Relaxed structures from a DFT study of these cases:
- a 2-atom Ti cluster on Mo(110)
- a single Ti adatom on Mo(110)
- a 3-atom Ti cluster on Mo(110)
- a 4-atom Ti cluster on Mo(110)
- a 5-atom Ti cluster on Mo(110)
- a 6-atom Ti cluster on Mo(110)

They can include metastable forms and reference structures, such as a clean host or a free molecule. Learned potentials proposed many of the starting structures, and made any amorphous part.

A slab (Mo96Ti5, net moment 2.8 μB), relaxed in r2SCAN+rVV10 with the first 48 atoms held:
101
Lattice="10.8887 -7.6995 0 7.2591 10.266 0 0 0 25.2" pbc="T T F"
Mo 7.259 -5.133 2
Mo 9.981 -5.133 2
Mo 3.63 -2.566 2
Mo 6.352 -2.566 2
Mo 9.074 -2.566 2
Mo 11.796 -2.566 2
Mo 0 0 2
Mo 2.722 0 2
Mo 5.444 0 2
Mo 8.166 0 2
Mo 10.889 0 2
Mo 13.611 0 2
Mo 1.815 2.566 2
Mo 4.537 2.566 2
Mo 7.259 2.566 2
Mo 9.981 2.566 2
Mo 12.704 2.566 2
Mo 15.426 2.566 2
Mo 3.63 5.133 2
Mo 6.352 5.133 2
Mo 9.074 5.133 2
Mo 11.796 5.133 2
Mo 5.444 7.7 2
Mo 8.166 7.7 2
Mo 9.074 -6.416 4.223
Mo 5.444 -3.85 4.223
Mo 8.166 -3.85 4.223
Mo 10.889 -3.85 4.223
Mo 1.815 -1.283 4.223
Mo 4.537 -1.283 4.223
Mo 7.259 -1.283 4.223
Mo 9.981 -1.283 4.223
Mo 12.704 -1.283 4.223
Mo 0.907 1.283 4.223
Mo 3.63 1.283 4.223
Mo 6.352 1.283 4.223
Mo 9.074 1.283 4.223
Mo 11.796 1.283 4.223
Mo 14.518 1.283 4.223
Mo 2.722 3.85 4.223
Mo 5.444 3.85 4.223
Mo 8.166 3.85 4.223
Mo 10.889 3.85 4.223
Mo 13.611 3.85 4.223
Mo 4.537 6.416 4.223
Mo 7.259 6.416 4.223
Mo 9.981 6.416 4.223
Mo 6.352 8.983 4.223
Mo 7.259 -5.133 6.448
Mo 12.689 -5.138 6.448
Mo 2.71 -0.017 6.446
Mo 5.445 -0.016 6.448
Mo 16.333 0.016 6.448
Mo 4.542 2.574 6.423
Mo 7.256 2.569 6.442
Mo 3.633 5.131 6.442
Mo 6.346 5.125 6.423
Mo 9.089 5.138 6.448
Mo 8.179 7.717 6.446
Mo 10.873 -7.688 6.466
Mo 9.976 -5.128 6.453
Mo 3.645 -2.578 6.466
Mo 6.358 -2.57 6.453
Mo 9.076 -2.563 6.45
Mo 11.787 -2.569 6.45
Mo 8.167 -0.01 6.451
Mo 10.889 0 6.46
Mo 13.61 0.01 6.451
Mo 9.991 2.569 6.45
Mo 12.701 2.563 6.451
Mo 15.419 2.57 6.453
Mo 11.801 5.128 6.453
Mo 3.604 1.247 8.546
Mo 7.285 6.453 8.546
Mo 9.063 -6.409 8.595
Mo 11.757 -6.386 8.595
Mo 5.455 -3.857 8.596
Mo 8.167 -3.849 8.585
Mo 10.879 -3.822 8.612
Mo 1.815 -1.283 8.555
Mo 4.578 -1.31 8.595
Mo 7.289 -1.283 8.613
Mo 9.99 -1.271 8.615
Mo 12.694 -1.277 8.634
Mo 9.083 1.277 8.634
Mo 11.787 1.271 8.615
Mo 14.488 1.283 8.613
Mo 17.199 1.31 8.595
Mo 10.899 3.822 8.613
Mo 13.61 3.849 8.585
Mo 10.02 6.386 8.595
Mo 6.346 1.278 8.65
Mo 2.72 3.842 8.65
Mo 8.169 3.857 8.65
Mo 4.543 6.421 8.65
Mo 5.444 3.85 8.763
Ti 4.233 2.136 10.636
Ti 6.656 5.563 10.636
Ti 14.449 -2.517 10.657
Ti 7.328 2.518 10.657
Ti 5.444 3.85 11.91

A slab (Mo96Ti5), relaxed in RPBE with the first 48 atoms held:
101
Lattice="10.9981 -7.7769 0 7.3321 10.3691 0 0 0 25.4533" pbc="T T F"
Mo 7.332 -5.185 2.02
Mo 10.081 -5.185 2.02
Mo 3.667 -2.592 2.02
Mo 6.416 -2.592 2.02
Mo 9.165 -2.592 2.02
Mo 11.915 -2.592 2.02
Mo 0 0 2.02
Mo 2.749 0 2.02
Mo 5.499 0 2.02
Mo 8.248 0 2.02
Mo 10.998 0 2.02
Mo 13.748 0 2.02
Mo 1.833 2.592 2.02
Mo 4.583 2.592 2.02
Mo 7.332 2.592 2.02
Mo 10.081 2.592 2.02
Mo 12.832 2.592 2.02
Mo 15.581 2.592 2.02
Mo 3.667 5.185 2.02
Mo 6.416 5.185 2.02
Mo 9.165 5.185 2.02
Mo 11.915 5.185 2.02
Mo 5.499 7.777 2.02
Mo 8.248 7.777 2.02
Mo 9.165 -6.481 4.265
Mo 5.499 -3.889 4.265
Mo 8.248 -3.889 4.265
Mo 10.998 -3.889 4.265
Mo 1.833 -1.296 4.265
Mo 4.583 -1.296 4.265
Mo 7.332 -1.296 4.265
Mo 10.081 -1.296 4.265
Mo 12.832 -1.296 4.265
Mo 0.916 1.296 4.265
Mo 3.667 1.296 4.265
Mo 6.416 1.296 4.265
Mo 9.165 1.296 4.265
Mo 11.915 1.296 4.265
Mo 14.664 1.296 4.265
Mo 2.749 3.889 4.265
Mo 5.499 3.889 4.265
Mo 8.248 3.889 4.265
Mo 10.998 3.889 4.265
Mo 13.748 3.889 4.265
Mo 4.583 6.48 4.265
Mo 7.332 6.48 4.265
Mo 10.081 6.48 4.265
Mo 6.416 9.073 4.265
Mo 10.079 -5.196 6.513
Mo 12.829 -5.183 6.518
Mo 6.409 -2.597 6.501
Mo 9.172 -2.594 6.488
Mo 11.93 -2.588 6.515
Mo 0.001 0.002 6.512
Mo 2.738 -0.005 6.52
Mo 5.494 -0.007 6.495
Mo 8.263 -0.001 6.501
Mo 11.002 0.017 6.519
Mo 13.751 -0.005 6.524
Mo 4.572 2.603 6.508
Mo 7.339 2.59 6.488
Mo 10.096 2.603 6.519
Mo 12.839 2.586 6.53
Mo 15.584 2.589 6.521
Mo 3.667 5.178 6.518
Mo 6.413 5.199 6.512
Mo 9.164 5.202 6.517
Mo 11.912 5.176 6.528
Mo 14.652 5.167 6.507
Mo 5.498 7.774 6.508
Mo 8.243 7.782 6.522
Mo 10.984 7.771 6.519
Mo 9.198 -6.491 8.682
Mo 11.913 -6.474 8.686
Mo 8.242 -3.911 8.731
Mo 11.005 -3.888 8.708
Mo 1.817 -1.275 8.686
Mo 4.566 -1.304 8.742
Mo 7.339 -1.297 8.735
Mo 10.109 -1.289 8.733
Mo 12.85 -1.321 8.685
Mo 3.626 1.309 8.707
Mo 6.407 1.307 8.692
Mo 11.929 1.271 8.675
Mo 14.684 1.281 8.666
Mo 17.407 1.29 8.668
Mo 2.75 3.876 8.699
Mo 5.483 3.889 8.73
Mo 8.252 3.901 8.659
Mo 11.018 3.878 8.668
Mo 13.777 3.885 8.669
Mo 4.585 6.467 8.678
Mo 7.289 6.496 8.679
Mo 10.058 6.491 8.661
Mo 12.82 6.473 8.679
Mo 9.176 1.326 8.755
Ti 9.301 -2.738 10.709
Ti 5.431 0.144 10.749
Ti 7.349 2.641 10.678
Ti 6.445 -2.552 10.762
Ti 8.199 -0.104 10.842

A slab (Mo96Ti5), relaxed in PBEsol with the first 48 atoms held:
101
Lattice="10.8412 -7.6659 0 7.2275 10.2212 0 0 0 25.0901" pbc="T T F"
Mo 7.227 -5.111 1.991
Mo 9.938 -5.111 1.991
Mo 3.614 -2.555 1.991
Mo 6.324 -2.555 1.991
Mo 9.034 -2.555 1.991
Mo 11.745 -2.555 1.991
Mo 0 0 1.991
Mo 2.71 0 1.991
Mo 5.42 0 1.991
Mo 8.13 0 1.991
Mo 10.841 0 1.991
Mo 13.552 0 1.991
Mo 1.807 2.555 1.991
Mo 4.517 2.555 1.991
Mo 7.227 2.555 1.991
Mo 9.937 2.555 1.991
Mo 12.649 2.555 1.991
Mo 15.359 2.555 1.991
Mo 3.614 5.111 1.991
Mo 6.324 5.111 1.991
Mo 9.035 5.111 1.991
Mo 11.745 5.111 1.991
Mo 5.42 7.666 1.991
Mo 8.13 7.666 1.991
Mo 9.034 -6.388 4.205
Mo 5.42 -3.833 4.205
Mo 8.13 -3.833 4.205
Mo 10.841 -3.833 4.205
Mo 1.807 -1.277 4.205
Mo 4.517 -1.277 4.205
Mo 7.227 -1.278 4.205
Mo 9.938 -1.278 4.205
Mo 12.649 -1.277 4.205
Mo 0.903 1.277 4.205
Mo 3.614 1.277 4.205
Mo 6.324 1.277 4.205
Mo 9.034 1.277 4.205
Mo 11.745 1.277 4.205
Mo 14.455 1.277 4.205
Mo 2.71 3.833 4.205
Mo 5.42 3.833 4.205
Mo 8.13 3.833 4.205
Mo 10.841 3.833 4.205
Mo 13.552 3.833 4.205
Mo 4.517 6.388 4.205
Mo 7.227 6.388 4.205
Mo 9.938 6.388 4.205
Mo 6.324 8.944 4.205
Mo 9.938 -5.122 6.418
Mo 12.646 -5.11 6.42
Mo 6.319 -2.558 6.407
Mo 9.044 -2.56 6.391
Mo 11.761 -2.553 6.418
Mo 0.001 0.002 6.415
Mo 2.698 -0.003 6.423
Mo 5.412 -0.003 6.399
Mo 8.145 -0.003 6.405
Mo 10.847 0.013 6.423
Mo 13.554 -0.005 6.427
Mo 12.656 2.55 6.433
Mo 4.503 2.568 6.412
Mo 7.232 2.552 6.394
Mo 9.952 2.563 6.425
Mo 15.363 2.553 6.425
Mo 3.613 5.106 6.421
Mo 6.32 5.123 6.417
Mo 9.032 5.125 6.424
Mo 11.744 5.104 6.434
Mo 14.447 5.096 6.413
Mo 5.419 7.664 6.412
Mo 8.125 7.671 6.425
Mo 10.828 7.662 6.424
Mo 14.472 1.266 8.544
Mo 17.159 1.272 8.545
Mo 8.133 3.846 8.536
Mo 10.864 3.823 8.549
Mo 13.582 3.828 8.55
Mo 9.909 6.398 8.541
Mo 9.065 -6.402 8.56
Mo 11.741 -6.385 8.564
Mo 8.127 -3.855 8.601
Mo 10.857 -3.838 8.581
Mo 1.788 -1.259 8.564
Mo 4.498 -1.284 8.611
Mo 7.234 -1.277 8.597
Mo 9.968 -1.273 8.6
Mo 12.671 -1.3 8.564
Mo 3.57 1.295 8.582
Mo 6.313 1.289 8.557
Mo 9.049 1.304 8.625
Mo 11.764 1.253 8.556
Mo 2.709 3.824 8.577
Mo 5.402 3.838 8.606
Mo 4.519 6.379 8.555
Mo 7.186 6.404 8.558
Mo 12.638 6.382 8.557
Ti 9.154 -2.685 10.536
Ti 7.244 2.598 10.504
Ti 6.357 -2.519 10.588
Ti 5.362 0.133 10.572
Ti 8.083 -0.098 10.657

A slab (Mo96Ti5, net moment 1.5 μB), relaxed in RPBE with the first 48 atoms held:
101
Lattice="10.9981 -7.7769 0 7.3321 10.3691 0 0 0 25.4533" pbc="T T F"
Mo 7.332 -5.185 2.02
Mo 10.081 -5.185 2.02
Mo 3.667 -2.592 2.02
Mo 6.416 -2.592 2.02
Mo 9.165 -2.592 2.02
Mo 11.915 -2.592 2.02
Mo 0 0 2.02
Mo 2.749 0 2.02
Mo 5.499 0 2.02
Mo 8.248 0 2.02
Mo 10.998 0 2.02
Mo 13.748 0 2.02
Mo 1.833 2.592 2.02
Mo 4.583 2.592 2.02
Mo 7.332 2.592 2.02
Mo 10.081 2.592 2.02
Mo 12.832 2.592 2.02
Mo 15.581 2.592 2.02
Mo 3.667 5.185 2.02
Mo 6.416 5.185 2.02
Mo 9.165 5.185 2.02
Mo 11.915 5.185 2.02
Mo 5.499 7.777 2.02
Mo 8.248 7.777 2.02
Mo 9.165 -6.481 4.265
Mo 5.499 -3.889 4.265
Mo 8.248 -3.889 4.265
Mo 10.998 -3.889 4.265
Mo 1.833 -1.296 4.265
Mo 4.583 -1.296 4.265
Mo 7.332 -1.296 4.265
Mo 10.081 -1.296 4.265
Mo 12.832 -1.296 4.265
Mo 0.916 1.296 4.265
Mo 3.667 1.296 4.265
Mo 6.416 1.296 4.265
Mo 9.165 1.296 4.265
Mo 11.915 1.296 4.265
Mo 14.664 1.296 4.265
Mo 2.749 3.889 4.265
Mo 5.499 3.889 4.265
Mo 8.248 3.889 4.265
Mo 10.998 3.889 4.265
Mo 13.748 3.889 4.265
Mo 4.583 6.48 4.265
Mo 7.332 6.48 4.265
Mo 10.081 6.48 4.265
Mo 6.416 9.073 4.265
Mo 10.982 -7.766 6.528
Mo 7.332 -5.185 6.513
Mo 10.077 -5.179 6.518
Mo 12.818 -5.191 6.513
Mo 3.682 -2.603 6.528
Mo 6.422 -2.595 6.518
Mo 9.169 -2.587 6.516
Mo 11.908 -2.596 6.516
Mo 2.736 -0.018 6.505
Mo 5.497 -0.014 6.513
Mo 8.248 -0.008 6.517
Mo 10.998 0 6.527
Mo 13.749 0.007 6.516
Mo 16.499 0.014 6.513
Mo 4.586 2.597 6.487
Mo 7.325 2.597 6.507
Mo 10.088 2.596 6.516
Mo 12.827 2.587 6.516
Mo 15.574 2.595 6.518
Mo 3.673 5.179 6.507
Mo 6.412 5.179 6.488
Mo 9.178 5.191 6.513
Mo 11.919 5.179 6.518
Mo 8.261 7.795 6.505
Mo 1.833 -1.296 8.626
Mo 3.64 1.259 8.629
Mo 7.359 6.518 8.63
Mo 9.153 -6.472 8.673
Mo 11.88 -6.448 8.668
Mo 5.511 -3.897 8.673
Mo 8.248 -3.889 8.662
Mo 10.99 -3.863 8.69
Mo 4.625 -1.318 8.667
Mo 7.359 -1.296 8.69
Mo 10.09 -1.284 8.689
Mo 12.826 -1.293 8.713
Mo 6.409 1.293 8.737
Mo 9.17 1.292 8.713
Mo 11.906 1.284 8.689
Mo 14.638 1.296 8.69
Mo 17.371 1.318 8.668
Mo 2.748 3.882 8.737
Mo 8.25 3.895 8.737
Mo 11.006 3.863 8.69
Mo 13.748 3.889 8.662
Mo 10.117 6.448 8.667
Mo 4.588 6.484 8.738
Mo 5.499 3.888 8.861
Ti 14.621 -2.563 10.775
Ti 4.286 2.174 10.752
Ti 7.376 2.561 10.773
Ti 6.711 5.602 10.752
Ti 5.5 3.888 12.057

A slab (Mo96Ti5), relaxed in PBEsol with the first 48 atoms held:
101
Lattice="10.8412 -7.6659 0 7.2275 10.2212 0 0 0 25.0901" pbc="T T F"
Mo 7.227 -5.111 1.991
Mo 9.938 -5.111 1.991
Mo 3.614 -2.555 1.991
Mo 6.324 -2.555 1.991
Mo 9.034 -2.555 1.991
Mo 11.745 -2.555 1.991
Mo 0 0 1.991
Mo 2.71 0 1.991
Mo 5.42 0 1.991
Mo 8.13 0 1.991
Mo 10.841 0 1.991
Mo 13.552 0 1.991
Mo 1.807 2.555 1.991
Mo 4.517 2.555 1.991
Mo 7.227 2.555 1.991
Mo 9.937 2.555 1.991
Mo 12.649 2.555 1.991
Mo 15.359 2.555 1.991
Mo 3.614 5.111 1.991
Mo 6.324 5.111 1.991
Mo 9.035 5.111 1.991
Mo 11.745 5.111 1.991
Mo 5.42 7.666 1.991
Mo 8.13 7.666 1.991
Mo 9.034 -6.388 4.205
Mo 5.42 -3.833 4.205
Mo 8.13 -3.833 4.205
Mo 10.841 -3.833 4.205
Mo 1.807 -1.277 4.205
Mo 4.517 -1.277 4.205
Mo 7.227 -1.278 4.205
Mo 9.938 -1.278 4.205
Mo 12.649 -1.277 4.205
Mo 0.903 1.277 4.205
Mo 3.614 1.277 4.205
Mo 6.324 1.277 4.205
Mo 9.034 1.277 4.205
Mo 11.745 1.277 4.205
Mo 14.455 1.277 4.205
Mo 2.71 3.833 4.205
Mo 5.42 3.833 4.205
Mo 8.13 3.833 4.205
Mo 10.841 3.833 4.205
Mo 13.552 3.833 4.205
Mo 4.517 6.388 4.205
Mo 7.227 6.388 4.205
Mo 9.938 6.388 4.205
Mo 6.324 8.944 4.205
Mo 10.827 -7.656 6.432
Mo 7.227 -5.111 6.415
Mo 9.934 -5.104 6.421
Mo 12.638 -5.114 6.421
Mo 3.628 -2.565 6.432
Mo 6.331 -2.557 6.421
Mo 9.038 -2.55 6.419
Mo 11.737 -2.556 6.418
Mo 2.699 -0.016 6.41
Mo 5.421 -0.01 6.422
Mo 8.133 -0.007 6.418
Mo 10.841 0 6.429
Mo 13.55 0.007 6.418
Mo 16.261 0.01 6.422
Mo 12.644 2.55 6.419
Mo 4.52 2.559 6.392
Mo 7.221 2.56 6.409
Mo 9.945 2.556 6.418
Mo 15.351 2.557 6.421
Mo 3.62 5.106 6.41
Mo 6.322 5.107 6.392
Mo 9.044 5.114 6.421
Mo 11.748 5.104 6.421
Mo 8.142 7.682 6.41
Mo 11.708 -6.36 8.547
Mo 8.13 -3.834 8.54
Mo 1.807 -1.278 8.512
Mo 4.557 -1.303 8.547
Mo 3.586 1.238 8.514
Mo 17.126 1.303 8.547
Mo 13.552 3.834 8.54
Mo 7.256 6.428 8.514
Mo 9.975 6.36 8.547
Mo 9.023 -6.38 8.551
Mo 5.432 -3.841 8.551
Mo 10.828 -3.81 8.568
Mo 13.541 -3.84 8.601
Mo 7.254 -1.282 8.568
Mo 9.944 -1.269 8.565
Mo 12.64 -1.272 8.588
Mo 15.361 -1.265 8.601
Mo 6.321 1.265 8.601
Mo 9.043 1.272 8.588
Mo 11.738 1.269 8.565
Mo 14.429 1.282 8.568
Mo 8.142 3.84 8.601
Mo 10.854 3.81 8.568
Mo 5.421 3.833 8.729
Ti 14.412 -2.525 10.588
Ti 4.226 2.143 10.59
Ti 7.27 2.525 10.588
Ti 6.616 5.523 10.59
Ti 5.421 3.833 11.747

A slab (Mo96Ti6, net moment 0.9 μB), relaxed in r2SCAN+rVV10 with the first 48 atoms held:
102
Lattice="10.8887 -7.6995 0 7.2591 10.266 0 0 0 25.2" pbc="T T F"
Mo 7.259 -5.133 2
Mo 9.981 -5.133 2
Mo 3.63 -2.566 2
Mo 6.352 -2.566 2
Mo 9.074 -2.566 2
Mo 11.796 -2.566 2
Mo 0 0 2
Mo 2.722 0 2
Mo 5.444 0 2
Mo 8.166 0 2
Mo 10.889 0 2
Mo 13.611 0 2
Mo 1.815 2.566 2
Mo 4.537 2.566 2
Mo 7.259 2.566 2
Mo 9.981 2.566 2
Mo 12.704 2.566 2
Mo 15.426 2.566 2
Mo 3.63 5.133 2
Mo 6.352 5.133 2
Mo 9.074 5.133 2
Mo 11.796 5.133 2
Mo 5.444 7.7 2
Mo 8.166 7.7 2
Mo 9.074 -6.416 4.223
Mo 5.444 -3.85 4.223
Mo 8.166 -3.85 4.223
Mo 10.889 -3.85 4.223
Mo 1.815 -1.283 4.223
Mo 4.537 -1.283 4.223
Mo 7.259 -1.283 4.223
Mo 9.981 -1.283 4.223
Mo 12.704 -1.283 4.223
Mo 0.907 1.283 4.223
Mo 3.63 1.283 4.223
Mo 6.352 1.283 4.223
Mo 9.074 1.283 4.223
Mo 11.796 1.283 4.223
Mo 14.518 1.283 4.223
Mo 2.722 3.85 4.223
Mo 5.444 3.85 4.223
Mo 8.166 3.85 4.223
Mo 10.889 3.85 4.223
Mo 13.611 3.85 4.223
Mo 4.537 6.416 4.223
Mo 7.259 6.416 4.223
Mo 9.981 6.416 4.223
Mo 6.352 8.983 4.223
Mo 11.789 -2.565 6.435
Mo 2.724 0.003 6.443
Mo 5.429 -0.001 6.449
Mo 8.169 -0.007 6.432
Mo 10.885 -0.005 6.436
Mo 13.617 0 6.424
Mo 1.819 2.553 6.449
Mo 7.244 2.573 6.443
Mo 9.979 2.572 6.426
Mo 12.709 2.574 6.435
Mo 15.442 2.573 6.447
Mo 3.642 5.121 6.442
Mo 8.166 7.699 6.447
Mo 7.265 -5.126 6.465
Mo 9.987 -5.145 6.455
Mo 3.624 -2.563 6.455
Mo 6.337 -2.57 6.451
Mo 9.061 -2.583 6.452
Mo 0.005 -0.003 6.455
Mo 4.541 2.571 6.458
Mo 6.352 5.135 6.451
Mo 9.074 5.143 6.454
Mo 11.796 5.149 6.45
Mo 5.455 7.706 6.453
Mo 9.105 -6.431 8.592
Mo 8.164 -3.853 8.611
Mo 10.89 -3.878 8.584
Mo 5.418 -3.831 8.593
Mo 1.818 -1.276 8.589
Mo 4.512 -1.25 8.607
Mo 7.229 -1.293 8.578
Mo 12.721 -1.294 8.62
Mo 0.948 1.275 8.608
Mo 3.64 1.297 8.605
Mo 9.055 1.282 8.619
Mo 11.8 1.293 8.641
Mo 14.544 1.307 8.644
Mo 5.449 3.856 8.623
Mo 8.147 3.879 8.629
Mo 10.897 3.881 8.65
Mo 13.624 3.869 8.591
Mo 4.566 6.406 8.63
Mo 7.259 6.421 8.605
Mo 9.955 6.425 8.61
Mo 6.371 8.96 8.61
Mo 9.962 -1.324 8.721
Mo 6.348 1.291 8.656
Mo 2.731 3.849 8.651
Ti 11.811 -2.599 10.615
Ti 13.743 -0.085 10.647
Ti 8.109 -0.034 10.596
Ti 9.816 2.63 10.658
Ti 12.695 2.591 10.66
Ti 10.988 0.134 10.774

A slab (Mo96Ti6), relaxed in r2SCAN+rVV10 with the first 48 atoms held:
102
Lattice="10.8887 -7.6995 0 7.2591 10.266 0 0 0 25.2" pbc="T T F"
Mo 7.259 -5.133 2
Mo 9.981 -5.133 2
Mo 3.63 -2.566 2
Mo 6.352 -2.566 2
Mo 9.074 -2.566 2
Mo 11.796 -2.566 2
Mo 0 0 2
Mo 2.722 0 2
Mo 5.444 0 2
Mo 8.166 0 2
Mo 10.889 0 2
Mo 13.611 0 2
Mo 1.815 2.566 2
Mo 4.537 2.566 2
Mo 7.259 2.566 2
Mo 9.981 2.566 2
Mo 12.704 2.566 2
Mo 15.426 2.566 2
Mo 3.63 5.133 2
Mo 6.352 5.133 2
Mo 9.074 5.133 2
Mo 11.796 5.133 2
Mo 5.444 7.7 2
Mo 8.166 7.7 2
Mo 9.074 -6.416 4.223
Mo 5.444 -3.85 4.223
Mo 8.166 -3.85 4.223
Mo 10.889 -3.85 4.223
Mo 1.815 -1.283 4.223
Mo 4.537 -1.283 4.223
Mo 7.259 -1.283 4.223
Mo 9.981 -1.283 4.223
Mo 12.704 -1.283 4.223
Mo 0.907 1.283 4.223
Mo 3.63 1.283 4.223
Mo 6.352 1.283 4.223
Mo 9.074 1.283 4.223
Mo 11.796 1.283 4.223
Mo 14.518 1.283 4.223
Mo 2.722 3.85 4.223
Mo 5.444 3.85 4.223
Mo 8.166 3.85 4.223
Mo 10.889 3.85 4.223
Mo 13.611 3.85 4.223
Mo 4.537 6.416 4.223
Mo 7.259 6.416 4.223
Mo 9.981 6.416 4.223
Mo 6.352 8.983 4.223
Mo 9.971 -5.139 6.445
Mo 12.694 -5.127 6.423
Mo 6.361 -2.572 6.423
Mo 9.084 -2.561 6.445
Mo 11.797 -2.556 6.445
Mo 14.525 -2.549 6.443
Mo 2.713 -0.002 6.439
Mo 5.453 0.002 6.439
Mo 4.54 2.568 6.436
Mo 11.789 5.116 6.443
Mo 14.517 5.123 6.445
Mo 10.886 7.698 6.436
Mo 8.177 0.015 6.451
Mo 10.889 -0.002 6.454
Mo 13.608 0.003 6.452
Mo 16.325 0.006 6.464
Mo 7.27 2.573 6.454
Mo 9.989 2.56 6.464
Mo 12.707 2.564 6.452
Mo 15.425 2.568 6.454
Mo 6.354 5.142 6.46
Mo 9.072 5.124 6.46
Mo 8.155 7.693 6.454
Mo 7.249 10.251 6.451
Mo 9.059 -6.393 8.617
Mo 11.767 -6.433 8.646
Mo 8.185 -3.856 8.626
Mo 10.87 -3.844 8.626
Mo 13.618 -3.828 8.649
Mo 4.545 -1.295 8.644
Mo 7.288 -1.267 8.647
Mo 9.996 -1.307 8.617
Mo 12.673 -1.276 8.608
Mo 15.387 -1.278 8.598
Mo 3.622 1.295 8.644
Mo 9.088 1.263 8.601
Mo 11.811 1.281 8.591
Mo 14.503 1.285 8.591
Mo 17.227 1.303 8.601
Mo 8.193 3.841 8.593
Mo 10.927 3.844 8.598
Mo 13.641 3.842 8.608
Mo 5.458 3.872 8.59
Mo 7.232 6.425 8.592
Mo 9.968 6.394 8.591
Mo 12.696 6.394 8.649
Mo 6.365 1.317 8.659
Mo 9.061 8.949 8.66
Ti 12.527 -4.995 10.623
Ti 6.524 -2.706 10.624
Ti 4.492 2.624 10.65
Ti 5.467 -0.098 10.713
Ti 2.701 0.1 10.713
Ti 10.934 7.644 10.65

A slab (Mo96Ti6, net moment 3.1 μB), relaxed in r2SCAN+rVV10 with the first 48 atoms held:
102
Lattice="10.8887 -7.6995 0 7.2591 10.266 0 0 0 25.2" pbc="T T F"
Mo 7.259 -5.133 2
Mo 9.981 -5.133 2
Mo 3.63 -2.566 2
Mo 6.352 -2.566 2
Mo 9.074 -2.566 2
Mo 11.796 -2.566 2
Mo 0 0 2
Mo 2.722 0 2
Mo 5.444 0 2
Mo 8.166 0 2
Mo 10.889 0 2
Mo 13.611 0 2
Mo 1.815 2.566 2
Mo 4.537 2.566 2
Mo 7.259 2.566 2
Mo 9.981 2.566 2
Mo 12.704 2.566 2
Mo 15.426 2.566 2
Mo 3.63 5.133 2
Mo 6.352 5.133 2
Mo 9.074 5.133 2
Mo 11.796 5.133 2
Mo 5.444 7.7 2
Mo 8.166 7.7 2
Mo 9.074 -6.416 4.223
Mo 5.444 -3.85 4.223
Mo 8.166 -3.85 4.223
Mo 10.889 -3.85 4.223
Mo 1.815 -1.283 4.223
Mo 4.537 -1.283 4.223
Mo 7.259 -1.283 4.223
Mo 9.981 -1.283 4.223
Mo 12.704 -1.283 4.223
Mo 0.907 1.283 4.223
Mo 3.63 1.283 4.223
Mo 6.352 1.283 4.223
Mo 9.074 1.283 4.223
Mo 11.796 1.283 4.223
Mo 14.518 1.283 4.223
Mo 2.722 3.85 4.223
Mo 5.444 3.85 4.223
Mo 8.166 3.85 4.223
Mo 10.889 3.85 4.223
Mo 13.611 3.85 4.223
Mo 4.537 6.416 4.223
Mo 7.259 6.416 4.223
Mo 9.981 6.416 4.223
Mo 6.352 8.983 4.223
Mo 9.982 -5.143 6.448
Mo 6.358 -2.561 6.423
Mo 9.074 -2.565 6.436
Mo 11.808 -2.565 6.448
Mo 0.004 0.001 6.448
Mo 5.451 -0.009 6.447
Mo 8.168 -0.008 6.432
Mo 4.528 2.569 6.441
Mo 7.255 2.57 6.426
Mo 11.784 5.115 6.445
Mo 14.517 5.113 6.443
Mo 6.348 5.151 6.444
Mo 9.068 5.154 6.45
Mo 5.442 7.699 6.445
Mo 14.514 -2.57 6.45
Mo 2.716 -0.004 6.457
Mo 10.893 0.012 6.456
Mo 13.612 -0.005 6.457
Mo 1.815 2.567 6.455
Mo 9.996 2.582 6.451
Mo 12.716 2.555 6.464
Mo 15.432 2.561 6.453
Mo 8.162 7.708 6.454
Mo 10.874 7.703 6.452
Mo 12.676 6.384 8.534
Mo 9.105 -6.425 8.611
Mo 8.163 -3.873 8.645
Mo 10.9 -3.864 8.63
Mo 13.602 -3.857 8.62
Mo 1.81 -1.255 8.62
Mo 9.989 -1.299 8.649
Mo 12.706 -1.311 8.615
Mo 11.817 1.247 8.604
Mo 0.91 1.285 8.606
Mo 3.614 1.297 8.639
Mo 6.358 1.297 8.639
Mo 14.53 1.27 8.595
Mo 17.237 1.282 8.588
Mo 9.09 1.361 8.602
Mo 10.907 3.843 8.575
Mo 13.652 3.819 8.593
Mo 5.422 3.866 8.633
Mo 8.16 3.902 8.579
Mo 4.533 6.412 8.595
Mo 7.222 6.432 8.613
Mo 9.937 6.442 8.588
Mo 4.535 -1.291 8.652
Mo 7.277 -1.301 8.763
Ti 6.061 -3.048 10.632
Ti 7.086 2.719 10.631
Ti 9.11 -2.699 10.663
Ti 5.435 0.062 10.674
Ti 8.561 0.23 10.676
Ti 7.191 -1.346 11.982
